Relaxed surfaces of CeTiGe (I4/mmm)

Miller indices refer to the conventional cell with roughly a = 4.1 Å, c = 15.8 Å. A slab's termination, or an adsorbate's site, needn't be the most stable one. Unless it was free, the lattice is the bulk crystal's, which may come from another functional.

A (001) slab with H added as an adsorbate (16 Ce, 16 Ge, 1 H and 16 Ti atoms, net moment 28.3 μB), relaxed in r2SCAN with the first 24 atoms held:
49
Lattice="8.3408 0 0 0 8.3408 0 0 0 28.9386" pbc="T T F"
Ce 0 0 6.652
Ce 4.17 0 6.652
Ce 0 4.17 6.652
Ce 4.17 4.17 6.652
Ge 2.085 2.085 7.43
Ge 6.256 2.085 7.43
Ge 2.085 6.256 7.43
Ge 6.256 6.256 7.43
Ti 2.085 0 9.274
Ti 6.256 0 9.274
Ti 0 2.085 9.274
Ti 4.17 2.085 9.274
Ti 2.085 4.17 9.274
Ti 6.256 4.17 9.274
Ti 0 6.256 9.274
Ti 4.17 6.256 9.274
Ge 2.085 2.085 11.109
Ge 6.256 2.085 11.109
Ge 2.085 6.256 11.109
Ge 6.256 6.256 11.109
Ce 0 0 12.002
Ce 4.17 0 12.002
Ce 0 4.17 12.002
Ce 4.17 4.17 12.002
Ce 2.08 2.08 14.428
Ce 6.26 2.08 14.428
Ce 2.08 6.26 14.428
Ce 6.26 6.26 14.428
Ge 0 0 15.377
Ge 4.17 0 15.353
Ge 0 4.17 15.353
Ge 4.17 4.17 15.354
Ti 2.135 0 17.204
Ti 6.206 0 17.204
Ti 0 2.135 17.204
Ti 4.17 2.106 17.229
Ti 2.106 4.17 17.229
Ti 6.235 4.17 17.229
Ti 0 6.206 17.204
Ti 4.17 6.235 17.229
Ge 0 0 18.774
Ge 4.17 0 19.046
Ge 0 4.17 19.046
Ge 4.17 4.17 19.082
Ce 2.065 2.065 19.893
Ce 6.276 2.065 19.893
Ce 2.065 6.276 19.893
Ce 6.276 6.276 19.893
H 0 0 20.561

A (001) slab with H added as an adsorbate (16 Ce, 16 Ge, 1 H and 16 Ti atoms, net moment 38.4 μB), relaxed in r2SCAN with the first 24 atoms held:
49
Lattice="8.3408 0 0 0 8.3408 0 0 0 28.9386" pbc="T T F"
Ce 0 0 6.652
Ce 4.17 0 6.652
Ce 0 4.17 6.652
Ce 4.17 4.17 6.652
Ge 2.085 2.085 7.43
Ge 6.256 2.085 7.43
Ge 2.085 6.256 7.43
Ge 6.256 6.256 7.43
Ti 2.085 0 9.274
Ti 6.256 0 9.274
Ti 0 2.085 9.274
Ti 4.17 2.085 9.274
Ti 2.085 4.17 9.274
Ti 6.256 4.17 9.274
Ti 0 6.256 9.274
Ti 4.17 6.256 9.274
Ge 2.085 2.085 11.109
Ge 6.256 2.085 11.109
Ge 2.085 6.256 11.109
Ge 6.256 6.256 11.109
Ce 0 0 12.002
Ce 4.17 0 12.002
Ce 0 4.17 12.002
Ce 4.17 4.17 12.002
Ce 2.087 2.087 14.446
Ce 6.256 2.086 14.438
Ce 2.086 6.256 14.438
Ce 6.254 6.254 14.436
Ge 8.339 4.173 15.335
Ge 4.173 8.339 15.335
Ge 8.339 8.339 15.339
Ge 4.172 4.172 15.352
Ti 2.07 0 17.183
Ti 6.274 -0.001 17.191
Ti 4.174 2.041 17.161
Ti 0 2.07 17.183
Ti 2.041 4.174 17.161
Ti 6.299 4.172 17.166
Ti -0.001 6.274 17.191
Ti 4.172 6.299 17.166
Ge 4.169 4.169 18.76
Ge 4.17 0.001 19.027
Ge 0.001 4.17 19.027
Ge 0.001 0.001 19.061
Ce 6.24 2.1 19.828
Ce 2.1 6.24 19.828
Ce 2.099 2.099 19.859
Ce 6.24 6.24 19.863
H 4.17 4.17 20.536

A (001) slab with OH added as an adsorbate (16 Ce, 16 Ge, 1 H, 1 O and 16 Ti atoms, net moment 40.1 μB), relaxed in r2SCAN with the first 24 atoms held:
50
Lattice="8.3408 0 0 0 8.3408 0 0 0 28.9386" pbc="T T F"
Ce 0 0 6.652
Ce 4.17 0 6.652
Ce 0 4.17 6.652
Ce 4.17 4.17 6.652
Ge 2.085 2.085 7.43
Ge 6.256 2.085 7.43
Ge 2.085 6.256 7.43
Ge 6.256 6.256 7.43
Ti 2.085 0 9.274
Ti 6.256 0 9.274
Ti 0 2.085 9.274
Ti 4.17 2.085 9.274
Ti 2.085 4.17 9.274
Ti 6.256 4.17 9.274
Ti 0 6.256 9.274
Ti 4.17 6.256 9.274
Ge 2.085 2.085 11.109
Ge 6.256 2.085 11.109
Ge 2.085 6.256 11.109
Ge 6.256 6.256 11.109
Ce 0 0 12.002
Ce 4.17 0 12.002
Ce 0 4.17 12.002
Ce 4.17 4.17 12.002
Ce 2.085 2.087 14.432
Ce 6.256 2.088 14.447
Ce 2.085 6.253 14.429
Ce 6.257 6.252 14.424
Ge 0.006 8.336 15.349
Ge 4.165 8.335 15.346
Ge 0.006 4.176 15.37
Ge 4.167 4.176 15.368
Ti 2.086 0.033 17.206
Ti 0.002 2.105 17.206
Ti 4.172 2.104 17.2
Ti 2.086 4.133 17.249
Ti 6.259 4.204 17.238
Ti 0.081 6.236 17.209
Ti 4.093 6.237 17.204
Ti 6.253 8.305 17.163
Ge 4.212 8.338 18.968
Ge 8.29 8.337 18.964
Ge 0.053 4.175 19.092
Ge 4.128 4.175 19.084
Ce 6.256 6.248 19.837
Ce 6.255 2.091 19.859
Ce 2.102 1.906 20.081
Ce 2.102 6.439 20.089
O 2.016 0.003 21.587
H 1.125 0.006 21.963

A (001) slab (16 Ce, 16 Ge and 16 Ti atoms, net moment 41.4 μB), relaxed in r2SCAN with the first 24 atoms held:
48
Lattice="8.3408 0 0 0 8.3408 0 0 0 28.9386" pbc="T T F"
Ce 0 0 6.652
Ce 4.17 0 6.652
Ce 0 4.17 6.652
Ce 4.17 4.17 6.652
Ge 2.085 2.085 7.43
Ge 6.256 2.085 7.43
Ge 2.085 6.256 7.43
Ge 6.256 6.256 7.43
Ti 2.085 0 9.274
Ti 6.256 0 9.274
Ti 0 2.085 9.274
Ti 4.17 2.085 9.274
Ti 2.085 4.17 9.274
Ti 6.256 4.17 9.274
Ti 0 6.256 9.274
Ti 4.17 6.256 9.274
Ge 2.085 2.085 11.109
Ge 6.256 2.085 11.109
Ge 2.085 6.256 11.109
Ge 6.256 6.256 11.109
Ce 0 0 12.002
Ce 4.17 0 12.002
Ce 0 4.17 12.002
Ce 4.17 4.17 12.002
Ce 2.091 2.087 14.45
Ce 6.258 2.089 14.433
Ce 2.091 6.257 14.432
Ce 6.26 6.257 14.407
Ge 0 4.179 15.342
Ge 4.18 4.179 15.345
Ge 4.183 8.336 15.343
Ge 8.338 8.336 15.342
Ti 2.091 0.006 17.181
Ti 4.192 2.085 17.184
Ti 8.329 2.086 17.185
Ti 2.088 4.168 17.177
Ti 6.262 4.188 17.181
Ti 0.004 6.259 17.185
Ti 4.176 6.26 17.183
Ti 6.26 8.33 17.184
Ge 4.186 4.178 19.009
Ge 8.335 4.178 19.012
Ge 4.183 8.338 19.017
Ge 8.339 8.338 19.015
Ce 2.091 2.089 19.833
Ce 6.26 2.088 19.832
Ce 2.091 6.257 19.839
Ce 6.26 6.258 19.867
